Relaxed structures from a DFT study of Mo divacancy in Mo (Im-3m)

They can include metastable forms and reference structures, such as a clean host or a free molecule. Learned potentials proposed many of the starting structures, and made any amorphous part.

A periodic cell (Mo106), relaxed in r2SCAN:
106
Lattice="-9.4523 -9.4523 0 -9.4523 0 -9.4523 9.4523 0 -9.4523" pbc="T T T"
Mo -9.441 -9.444 -18.895
Mo -6.309 -6.312 -18.873
Mo -3.158 -3.16 -18.893
Mo -4.746 -4.749 -17.319
Mo -1.571 -1.574 -17.326
Mo -9.428 -9.431 -15.764
Mo -6.309 -9.421 -15.763
Mo -9.418 -6.312 -15.764
Mo -6.296 -3.186 -15.75
Mo -3.151 -3.154 -15.757
Mo -3.147 -0.001 -15.754
Mo -3.183 -6.299 -15.75
Mo -11.02 -7.875 -14.187
Mo -7.865 -7.868 -14.211
Mo -4.746 -7.867 -14.2
Mo -7.864 -4.748 -14.2
Mo -4.733 -4.736 -14.188
Mo -1.574 -4.721 -14.173
Mo -4.718 -1.576 -14.173
Mo -1.564 -1.567 -14.19
Mo 1.58 -1.571 -14.186
Mo -9.439 -9.442 -12.618
Mo -6.302 -9.445 -12.608
Mo -3.158 -9.441 -12.612
Mo -12.6 -6.307 -12.603
Mo -9.443 -6.305 -12.609
Mo -6.296 -6.298 -12.637
Mo -3.151 -6.305 -12.605
Mo -9.439 -3.16 -12.612
Mo -6.302 -3.154 -12.605
Mo -3.163 -3.166 -12.617
Mo 3.148 -3.151 -12.602
Mo -0.002 -3.145 -12.597
Mo -6.3 -0.002 -12.601
Mo -3.142 -0.005 -12.597
Mo -14.184 -7.875 -11.022
Mo -11.027 -7.873 -11.029
Mo -7.875 -7.878 -11.036
Mo -4.724 -7.878 -11.03
Mo -1.571 -7.875 -11.025
Mo -11.032 -4.723 -11.034
Mo -7.875 -4.726 -11.03
Mo -4.718 -4.721 -11.028
Mo -1.564 -4.739 -11.019
Mo 1.58 -4.735 -11.022
Mo -7.872 -1.574 -11.025
Mo -4.736 -1.567 -11.019
Mo -1.58 -1.583 -11.035
Mo 1.582 -1.577 -11.029
Mo 4.732 -1.582 -11.034
Mo -9.454 -6.304 -9.456
Mo -6.299 -6.302 -9.46
Mo -3.147 -6.303 -9.453
Mo -9.456 -3.151 -9.458
Mo -6.3 -3.15 -9.453
Mo -3.142 -3.146 -9.457
Mo -0.008 -0.01 -9.462
Mo 3.151 -0.005 -9.456
Mo 6.304 -0.007 -9.458
Mo -15.762 -9.431 -9.43
Mo -12.616 -9.442 -9.441
Mo -12.606 -6.305 -9.444
Mo 0.024 -6.313 -9.431
Mo 0.013 -3.166 -9.441
Mo 3.15 -3.157 -9.445
Mo -14.209 -7.868 -7.867
Mo -11.034 -7.878 -7.877
Mo -7.877 -7.88 -7.879
Mo -4.716 -7.878 -7.878
Mo -1.539 -7.881 -7.881
Mo 1.587 -4.759 -7.868
Mo -11.028 -4.726 -7.877
Mo -7.876 -4.719 -7.877
Mo -4.72 -4.723 -7.875
Mo -1.568 -4.735 -7.875
Mo -4.732 -1.571 -7.874
Mo -1.574 -1.577 -7.872
Mo 1.577 -1.585 -7.877
Mo 4.729 -1.578 -7.877
Mo -7.879 -1.542 -7.881
Mo -12.607 -9.445 -6.304
Mo -9.459 -6.302 -6.301
Mo -6.298 -6.3 -6.299
Mo -3.14 -6.302 -6.301
Mo -3.148 -3.151 -6.306
Mo 0.01 -3.157 -6.304
Mo -9.451 -3.15 -6.301
Mo -6.299 -3.143 -6.301
Mo -0.002 -0.005 -6.303
Mo 3.153 -0.009 -6.301
Mo -11.028 -7.878 -4.725
Mo -7.876 -7.878 -4.718
Mo -4.72 -7.876 -4.722
Mo -7.873 -4.723 -4.722
Mo -4.714 -4.717 -4.716
Mo -1.559 -4.738 -4.738
Mo -4.736 -1.562 -4.737
Mo -1.58 -1.582 -4.722
Mo 1.577 -1.578 -4.725
Mo -0.004 -0.007 -3.15
Mo -9.451 -6.303 -3.149
Mo -6.299 -6.302 -3.142
Mo -3.142 -3.144 -3.144
Mo -4.735 -4.738 -1.561
Mo -1.56 -1.562 -1.561
Mo -7.879 -7.882 -1.541

A periodic cell (Mo106), relaxed in r2SCAN:
106
Lattice="-9.4523 -9.4523 0 -9.4523 0 -9.4523 9.4523 0 -9.4523" pbc="T T T"
Mo -9.438 -9.44 -18.89
Mo -6.301 -6.304 -18.873
Mo -3.157 -3.162 -18.893
Mo -7.87 -7.862 -17.313
Mo -4.738 -4.725 -17.33
Mo -1.573 -1.57 -17.319
Mo -6.3 -9.418 -15.756
Mo -3.185 -6.299 -15.756
Mo -6.301 -3.182 -15.751
Mo -3.155 -3.155 -15.754
Mo 0 -3.148 -15.754
Mo -12.592 -9.443 -15.744
Mo -9.457 -9.436 -15.74
Mo -9.419 -6.311 -15.745
Mo -7.907 -7.867 -14.189
Mo -4.741 -7.867 -14.189
Mo -7.87 -4.742 -14.194
Mo -4.734 -4.734 -14.19
Mo -1.574 -4.72 -14.179
Mo -4.719 -1.57 -14.18
Mo 1.572 -1.568 -14.178
Mo -1.573 -1.543 -14.182
Mo -9.449 -9.435 -12.621
Mo -6.298 -9.446 -12.61
Mo -3.162 -9.441 -12.614
Mo -12.592 -6.311 -12.612
Mo -9.457 -6.316 -12.62
Mo -6.3 -6.3 -12.638
Mo -3.156 -6.3 -12.608
Mo 0.001 -6.3 -12.6
Mo -9.438 -3.165 -12.616
Mo -6.3 -3.155 -12.614
Mo -3.161 -3.163 -12.615
Mo -0.004 -3.145 -12.596
Mo -3.136 0 -12.603
Mo -11.025 -7.873 -11.06
Mo -14.171 -7.876 -11.033
Mo -7.88 -7.877 -11.035
Mo -4.725 -7.877 -11.028
Mo -1.573 -7.872 -11.021
Mo -11.026 -4.736 -11.033
Mo -7.888 -4.738 -11.043
Mo -4.732 -4.718 -11.023
Mo -1.574 -4.729 -11.027
Mo 1.583 -4.718 -11.023
Mo -7.864 -1.581 -11.022
Mo -4.717 -1.563 -11.04
Mo -1.575 -1.57 -11.033
Mo 1.57 -1.564 -11.04
Mo 4.717 -1.582 -11.021
Mo -6.299 -9.448 -9.454
Mo -9.452 -6.301 -9.455
Mo -6.301 -6.305 -9.461
Mo -3.148 -6.301 -9.453
Mo -9.462 -3.144 -9.46
Mo -6.301 -3.149 -9.454
Mo -3.138 -3.143 -9.46
Mo -0.004 -0.007 -9.459
Mo 6.311 -0.007 -9.458
Mo -15.753 -9.441 -9.448
Mo -12.613 -9.441 -9.441
Mo -12.607 -6.301 -9.448
Mo 0.006 -6.3 -9.446
Mo 0.008 -3.161 -9.442
Mo 3.154 -3.155 -9.448
Mo -14.186 -7.866 -7.869
Mo -11.026 -7.877 -7.883
Mo -7.875 -7.878 -7.881
Mo -4.718 -7.877 -7.874
Mo -11.024 -4.725 -7.878
Mo -7.869 -4.716 -7.887
Mo -4.712 -4.736 -7.867
Mo -1.576 -4.731 -7.872
Mo 1.575 -4.743 -7.86
Mo -7.888 -1.56 -7.865
Mo -4.732 -1.58 -7.885
Mo -1.574 -1.576 -7.874
Mo 1.583 -1.58 -7.885
Mo 4.74 -1.562 -7.866
Mo -1.574 -7.878 -7.843
Mo -12.608 -9.448 -6.303
Mo -9.455 -6.3 -6.303
Mo -6.299 -6.3 -6.303
Mo -3.133 -6.311 -6.292
Mo -3.148 -3.15 -6.303
Mo 0.006 -3.157 -6.303
Mo -6.301 -3.143 -6.298
Mo 0.001 -0.003 -6.303
Mo 3.152 -0.005 -6.302
Mo -11.028 -7.878 -4.726
Mo -7.871 -7.878 -4.726
Mo -4.689 -7.878 -4.725
Mo -1.574 -4.76 -4.725
Mo -7.875 -4.722 -4.726
Mo -4.718 -4.73 -4.726
Mo -4.725 -1.575 -4.726
Mo -1.573 -1.583 -4.731
Mo 1.579 -1.577 -4.727
Mo -6.299 -3.149 -3.155
Mo 3.151 0 -3.151
Mo -6.3 -6.301 -3.146
Mo -3.141 -3.145 -3.144
Mo -0.005 -0.009 -3.142
Mo -7.874 -7.876 -1.573
Mo -4.713 -4.736 -1.588
Mo -1.573 -1.576 -1.574

A periodic cell (Mo106), relaxed in r2SCAN:
106
Lattice="-9.4523 -9.4523 0 -9.4523 0 -9.4523 9.4523 0 -9.4523" pbc="T T T"
Mo -9.437 -9.444 -18.896
Mo -4.732 -4.723 -17.336
Mo -1.565 -1.561 -17.322
Mo -9.451 -9.413 -15.754
Mo -6.309 -9.444 -15.767
Mo -9.449 -6.341 -15.755
Mo -6.309 -6.31 -15.767
Mo -6.3 -3.153 -15.751
Mo -3.149 -3.148 -15.758
Mo 0.002 -3.143 -15.754
Mo -12.592 -9.444 -15.742
Mo -7.902 -7.877 -14.206
Mo -4.738 -7.877 -14.185
Mo -7.883 -4.74 -14.187
Mo -4.737 -4.736 -14.191
Mo -1.581 -4.712 -14.171
Mo -4.717 -1.578 -14.173
Mo 1.569 -1.561 -14.187
Mo -1.567 -1.529 -14.186
Mo -12.594 -9.439 -12.611
Mo -9.463 -9.444 -12.613
Mo -3.15 -9.45 -12.602
Mo -12.594 -6.315 -12.611
Mo -9.464 -6.31 -12.613
Mo -6.301 -6.301 -12.605
Mo -3.15 -6.304 -12.602
Mo -9.447 -3.154 -12.604
Mo -6.304 -3.151 -12.608
Mo -3.149 -3.15 -12.604
Mo 0.005 -3.148 -12.604
Mo 3.151 -0.001 -12.605
Mo -11.026 -7.877 -11.062
Mo -14.176 -7.877 -11.028
Mo -7.881 -7.877 -11.042
Mo -4.724 -7.877 -11.028
Mo -1.568 -7.877 -11.015
Mo -11.033 -4.724 -11.036
Mo -7.887 -4.736 -11.04
Mo -4.724 -4.713 -11.028
Mo -1.562 -4.736 -11.016
Mo 1.584 -4.724 -11.021
Mo -7.868 -1.578 -11.021
Mo -4.724 -1.553 -11.028
Mo -1.58 -1.578 -11.036
Mo 1.565 -1.565 -11.04
Mo 4.728 -1.589 -11.028
Mo -6.299 -9.45 -9.454
Mo -12.601 -6.302 -9.452
Mo -9.451 -6.3 -9.454
Mo -6.299 -6.304 -9.454
Mo -3.147 -6.301 -9.452
Mo -6.3 -3.15 -9.453
Mo -0.002 -3.154 -9.453
Mo 3.153 -3.152 -9.453
Mo -9.454 -3.148 -9.452
Mo -3.149 0 -9.452
Mo 0.001 -0.002 -9.454
Mo 6.305 -0.001 -9.451
Mo -15.759 -9.44 -9.446
Mo -15.759 -6.315 -9.446
Mo 0.015 -6.31 -9.444
Mo -12.597 -3.15 -9.449
Mo -3.145 -3.151 -9.449
Mo -14.211 -7.877 -7.877
Mo -11.032 -7.877 -7.883
Mo -7.873 -7.877 -7.88
Mo -4.711 -7.877 -7.872
Mo -1.546 -7.877 -7.851
Mo 1.571 -4.772 -7.871
Mo -11.025 -4.722 -7.876
Mo -7.868 -4.712 -7.885
Mo -4.712 -4.737 -7.866
Mo -1.565 -4.741 -7.87
Mo -4.732 -1.578 -7.884
Mo -1.573 -1.58 -7.877
Mo 1.584 -1.589 -7.885
Mo 4.74 -1.565 -7.866
Mo -7.882 -1.53 -7.87
Mo -12.602 -6.3 -6.302
Mo -9.451 -6.297 -6.302
Mo -6.299 -6.3 -6.302
Mo -3.14 -6.311 -6.289
Mo -3.148 -3.154 -6.306
Mo 0.002 -3.159 -6.302
Mo -6.3 -3.148 -6.298
Mo -3.15 -0.002 -6.302
Mo 0.002 -0.005 -6.302
Mo 3.154 -0.002 -6.302
Mo -11.028 -7.877 -4.724
Mo -7.87 -7.877 -4.721
Mo -4.69 -7.877 -4.727
Mo -1.566 -4.772 -4.734
Mo -7.876 -4.722 -4.727
Mo -4.717 -4.724 -4.72
Mo -4.737 -1.566 -4.738
Mo -1.581 -1.589 -4.719
Mo 1.576 -1.58 -4.728
Mo -9.45 -6.3 -3.15
Mo -6.3 -6.302 -3.152
Mo -6.304 -3.151 -3.155
Mo -3.149 -3.152 -3.151
Mo 0.002 -0.002 -3.15
Mo 3.152 0 -3.152
Mo -4.724 -4.749 -1.576
Mo -1.562 -1.565 -1.564
Mo -7.875 -7.877 -1.542

A periodic cell (Mo106), relaxed in r2SCAN:
106
Lattice="-9.4523 -9.4523 0 -9.4523 0 -9.4523 9.4523 0 -9.4523" pbc="T T T"
Mo -7.878 -7.837 -17.328
Mo -4.759 -4.718 -17.336
Mo -1.574 -1.568 -17.323
Mo -6.306 -9.446 -15.754
Mo -6.321 -6.284 -15.77
Mo -3.154 -6.3 -15.755
Mo -3.149 -3.151 -15.754
Mo 0 -3.146 -15.754
Mo -12.598 -9.447 -15.745
Mo -9.468 -9.431 -15.738
Mo -7.915 -7.874 -14.181
Mo -4.747 -7.864 -14.19
Mo -7.878 -4.727 -14.217
Mo -4.732 -4.725 -14.185
Mo -1.576 -4.72 -14.178
Mo -4.734 -1.582 -14.19
Mo 1.57 -1.568 -14.179
Mo -1.581 -1.541 -14.173
Mo -6.306 -9.451 -12.604
Mo -12.593 -9.441 -12.613
Mo -9.461 -9.447 -12.608
Mo -12.598 -6.309 -12.608
Mo -9.468 -6.317 -12.623
Mo -6.306 -6.3 -12.608
Mo -3.153 -6.295 -12.601
Mo 0.001 -6.3 -12.6
Mo -3.15 -3.154 -12.604
Mo 0.001 -3.151 -12.605
Mo -6.301 -3.15 -12.609
Mo 6.3 -0.001 -12.601
Mo -11.034 -7.882 -11.061
Mo -14.187 -7.865 -11.02
Mo -7.883 -7.875 -11.034
Mo -4.721 -7.881 -11.033
Mo -1.564 -7.864 -11.007
Mo -11.027 -4.731 -11.034
Mo -7.888 -4.736 -11.049
Mo -4.73 -4.719 -11.023
Mo -1.569 -4.725 -11.023
Mo 1.583 -4.718 -10.995
Mo -7.87 -1.579 -11.023
Mo -4.71 -1.558 -11.044
Mo -1.564 -1.582 -11.02
Mo 1.565 -1.565 -11.037
Mo 4.711 -1.59 -11.012
Mo -15.754 -9.446 -9.452
Mo -9.452 -9.45 -9.452
Mo -6.301 -9.446 -9.453
Mo -12.602 -6.3 -9.451
Mo -9.452 -6.301 -9.456
Mo -6.299 -6.305 -9.455
Mo -12.598 -3.149 -9.453
Mo -9.457 -3.147 -9.455
Mo -6.299 -3.148 -9.455
Mo -3.145 -3.15 -9.453
Mo -12.603 -9.451 -9.448
Mo -3.15 -9.451 -9.447
Mo 0.001 -9.446 -9.448
Mo -3.145 -6.3 -9.448
Mo 0.017 -6.284 -9.433
Mo 3.147 -6.291 -9.448
Mo 0.01 -3.153 -9.449
Mo 3.142 -3.159 -9.443
Mo -14.184 -7.87 -7.877
Mo -11.029 -7.877 -7.882
Mo -7.875 -7.881 -7.879
Mo -4.719 -7.875 -7.871
Mo -11.032 -4.723 -7.879
Mo -7.868 -4.717 -7.886
Mo -4.704 -4.736 -7.866
Mo -1.536 -4.726 -7.876
Mo -7.887 -1.553 -7.866
Mo -4.73 -1.579 -7.883
Mo -1.569 -1.58 -7.877
Mo 1.583 -1.607 -7.884
Mo 4.735 -1.566 -7.867
Mo -1.573 -7.874 -7.839
Mo -6.302 -9.45 -6.302
Mo -9.452 -6.3 -6.302
Mo -6.298 -6.301 -6.302
Mo -3.131 -6.317 -6.286
Mo 0.001 -6.3 -6.302
Mo -3.145 -3.155 -6.302
Mo 0.017 -3.169 -6.318
Mo 3.147 -3.154 -6.311
Mo -6.298 -3.147 -6.297
Mo -3.153 -0.001 -6.306
Mo 0.001 -0.002 -6.302
Mo -11.036 -7.884 -4.718
Mo -7.872 -7.877 -4.725
Mo -4.692 -7.882 -4.72
Mo -1.573 -4.763 -4.728
Mo -7.875 -4.724 -4.722
Mo -4.72 -4.731 -4.727
Mo -4.721 -1.569 -4.721
Mo -1.564 -1.595 -4.738
Mo 1.575 -1.58 -4.732
Mo -6.306 -9.451 -3.151
Mo -6.302 -6.3 -3.152
Mo -3.15 -3.155 -3.151
Mo 0 -3.154 -3.156
Mo -6.3 -3.149 -3.156
Mo 0.005 -0.001 -3.149
Mo -7.877 -7.87 -1.57
Mo -4.717 -4.735 -1.584
Mo -1.581 -1.569 -1.58

A periodic cell (Mo106), relaxed in r2SCAN:
106
Lattice="-9.4523 -9.4523 0 -9.4523 0 -9.4523 9.4523 0 -9.4523" pbc="T T T"
Mo -6.326 -6.329 -18.882
Mo -3.151 -3.154 -18.891
Mo -8.632 -8.635 -18.087
Mo -4.747 -4.75 -17.326
Mo -1.54 -1.543 -17.342
Mo -6.326 -9.43 -15.781
Mo -9.427 -6.329 -15.781
Mo -3.146 -3.149 -15.761
Mo -3.188 -6.297 -15.749
Mo -6.294 -3.191 -15.749
Mo -0.004 -3.155 -15.748
Mo -3.152 -0.007 -15.748
Mo -0.006 -0.009 -15.708
Mo -11.032 -7.869 -14.177
Mo -7.864 -7.867 -14.22
Mo -4.747 -7.875 -14.202
Mo -7.872 -4.75 -14.202
Mo -4.74 -4.743 -14.195
Mo -1.578 -4.727 -14.179
Mo -4.724 -1.581 -14.179
Mo -1.577 -1.58 -14.174
Mo 1.586 -1.583 -14.177
Mo -9.434 -9.438 -12.605
Mo -6.298 -9.446 -12.616
Mo -3.151 -9.439 -12.606
Mo -9.443 -6.301 -12.616
Mo -6.294 -6.298 -12.643
Mo -3.146 -6.309 -12.601
Mo -0.004 -6.296 -12.607
Mo -9.436 -3.154 -12.606
Mo -3.168 -3.171 -12.622
Mo -6.306 -3.149 -12.601
Mo -0.001 -3.142 -12.594
Mo -6.293 -0.007 -12.607
Mo -3.139 -0.004 -12.594
Mo -14.174 -7.869 -11.035
Mo -11.025 -7.867 -11.028
Mo -7.871 -7.874 -11.042
Mo -4.717 -7.878 -11.034
Mo -1.54 -7.891 -10.994
Mo -11.027 -4.726 -11.03
Mo -7.875 -4.72 -11.034
Mo -4.724 -4.727 -11.033
Mo -1.577 -4.722 -11.032
Mo 1.586 -4.725 -11.035
Mo -4.719 -1.58 -11.032
Mo -1.574 -1.577 -11.029
Mo 1.589 -1.576 -11.028
Mo 4.729 -1.578 -11.03
Mo -7.888 -1.543 -10.994
Mo -9.456 -6.293 -9.458
Mo -6.301 -6.304 -9.466
Mo -3.152 -6.296 -9.459
Mo -0.006 -6.256 -9.461
Mo -6.293 -3.155 -9.459
Mo -9.455 -3.117 -9.458
Mo -3.139 -3.142 -9.456
Mo -6.253 -0.009 -9.461
Mo 0.001 -0.003 -9.454
Mo 3.162 -0.007 -9.458
Mo 6.338 -0.006 -9.458
Mo -12.603 -9.438 -9.437
Mo -12.614 -6.301 -9.445
Mo 0.018 -3.154 -9.437
Mo 3.154 -3.164 -9.445
Mo -14.218 -7.867 -7.866
Mo -11.039 -7.874 -7.874
Mo -7.882 -7.885 -7.884
Mo -4.732 -7.883 -7.882
Mo -1.608 -7.863 -7.863
Mo 1.589 -4.769 -7.866
Mo -11.031 -4.72 -7.877
Mo -7.879 -4.735 -7.882
Mo -4.725 -4.728 -7.883
Mo -1.58 -4.725 -7.869
Mo -7.86 -1.611 -7.863
Mo -4.722 -1.583 -7.869
Mo -1.573 -1.576 -7.866
Mo 1.581 -1.59 -7.874
Mo 4.736 -1.582 -7.877
Mo -12.614 -9.446 -6.301
Mo -9.464 -6.304 -6.303
Mo -6.299 -6.302 -6.302
Mo -3.148 -6.302 -6.301
Mo -6.299 -3.151 -6.301
Mo -3.15 -3.153 -6.292
Mo 0.01 -3.164 -6.301
Mo -0.003 -0.007 -6.293
Mo 3.152 -0.014 -6.303
Mo -11.031 -7.878 -4.719
Mo -7.88 -7.883 -4.734
Mo -4.725 -7.883 -4.728
Mo -7.88 -4.728 -4.728
Mo -4.719 -4.722 -4.721
Mo -1.564 -4.729 -4.728
Mo -4.725 -1.567 -4.728
Mo -1.575 -1.578 -4.726
Mo 1.578 -1.582 -4.719
Mo -6.299 -6.302 -3.15
Mo -3.15 -6.293 -3.152
Mo -6.29 -3.153 -3.152
Mo -3.125 -3.128 -3.127
Mo -0.003 -0.006 -3.117
Mo -7.86 -7.863 -1.61
Mo -4.725 -4.728 -1.567
Mo -1.564 -1.567 -1.566

A periodic cell (Mo106), relaxed in r2SCAN:
106
Lattice="-9.4523 -9.4523 0 -9.4523 0 -9.4523 9.4523 0 -9.4523" pbc="T T T"
Mo -9.44 -9.442 -18.891
Mo -6.312 -6.314 -18.891
Mo -4.74 -4.742 -17.317
Mo -1.559 -1.561 -17.317
Mo -9.427 -9.429 -15.754
Mo -6.324 -9.429 -15.754
Mo -9.427 -6.327 -15.754
Mo -6.325 -6.327 -15.754
Mo -6.302 -3.156 -15.754
Mo -3.15 -3.151 -15.754
Mo -3.145 0 -15.754
Mo -10.987 -7.878 -14.184
Mo -4.765 -7.878 -14.184
Mo -7.876 -4.767 -14.184
Mo -4.74 -4.742 -14.192
Mo -1.582 -4.72 -14.173
Mo -4.718 -1.583 -14.173
Mo -1.559 -1.561 -14.192
Mo 1.577 -1.536 -14.184
Mo -12.601 -9.449 -12.604
Mo -9.44 -9.442 -12.617
Mo -6.312 -9.441 -12.617
Mo -3.151 -9.449 -12.604
Mo -12.601 -6.306 -12.604
Mo -9.44 -6.314 -12.618
Mo -6.312 -6.314 -12.617
Mo -3.151 -6.306 -12.604
Mo -0.001 -6.3 -12.601
Mo -9.447 -3.153 -12.604
Mo -6.304 -3.153 -12.604
Mo -3.15 -3.151 -12.607
Mo 0.005 -3.15 -12.604
Mo 3.148 -3.15 -12.604
Mo -6.299 -0.003 -12.601
Mo -7.876 -7.878 -11.059
Mo -14.181 -7.878 -11.023
Mo -11.022 -7.878 -11.034
Mo -4.729 -7.878 -11.033
Mo -1.57 -7.878 -11.023
Mo -11.023 -4.731 -11.044
Mo -7.876 -4.731 -11.034
Mo -4.729 -4.731 -11.044
Mo -1.57 -4.731 -11.012
Mo 1.577 -4.731 -11.023
Mo -7.876 -1.572 -11.023
Mo -4.729 -1.572 -11.012
Mo -1.57 -1.572 -11.044
Mo 1.577 -1.572 -11.033
Mo 4.723 -1.572 -11.044
Mo -12.603 -9.449 -9.453
Mo -3.148 -9.449 -9.452
Mo -12.603 -6.306 -9.453
Mo -9.453 -6.3 -9.455
Mo -6.299 -6.3 -9.455
Mo -3.148 -6.306 -9.452
Mo -9.447 -3.15 -9.452
Mo -6.304 -3.15 -9.452
Mo 0.005 -3.153 -9.452
Mo 3.148 -3.153 -9.452
Mo -0.001 -0.003 -9.455
Mo 3.154 -0.003 -9.455
Mo -15.764 -9.442 -9.439
Mo 0.013 -6.314 -9.439
Mo -12.602 -3.151 -9.449
Mo -3.15 -3.152 -9.449
Mo -14.217 -7.878 -7.873
Mo -11.035 -7.878 -7.878
Mo -7.876 -7.878 -7.883
Mo -4.716 -7.878 -7.878
Mo -1.534 -7.878 -7.873
Mo 1.577 -4.767 -7.873
Mo -11.034 -4.719 -7.883
Mo -7.876 -4.718 -7.878
Mo -4.718 -4.72 -7.883
Mo -1.559 -4.742 -7.864
Mo -4.74 -1.561 -7.864
Mo -1.581 -1.583 -7.883
Mo 1.577 -1.585 -7.878
Mo 4.735 -1.583 -7.883
Mo -7.876 -1.536 -7.873
Mo -12.606 -6.303 -6.302
Mo -9.456 -6.298 -6.302
Mo -6.296 -6.298 -6.302
Mo -3.145 -6.303 -6.302
Mo -3.15 -3.151 -6.302
Mo 0.002 -3.156 -6.302
Mo -9.45 -3.147 -6.302
Mo -6.302 -3.147 -6.302
Mo -3.154 0 -6.302
Mo -0.003 -0.005 -6.302
Mo 3.156 -0.005 -6.302
Mo -11.035 -7.878 -4.725
Mo -7.876 -7.878 -4.721
Mo -4.717 -7.878 -4.726
Mo -7.876 -4.718 -4.726
Mo -4.718 -4.72 -4.721
Mo -1.559 -4.742 -4.74
Mo -4.74 -1.561 -4.739
Mo -1.581 -1.583 -4.721
Mo 1.577 -1.585 -4.725
Mo -3.15 -3.151 -3.155
Mo -6.299 -6.3 -3.149
Mo -0.001 -0.003 -3.148
Mo -4.729 -4.731 -1.56
Mo -1.57 -1.572 -1.56
Mo -7.876 -7.878 -1.544
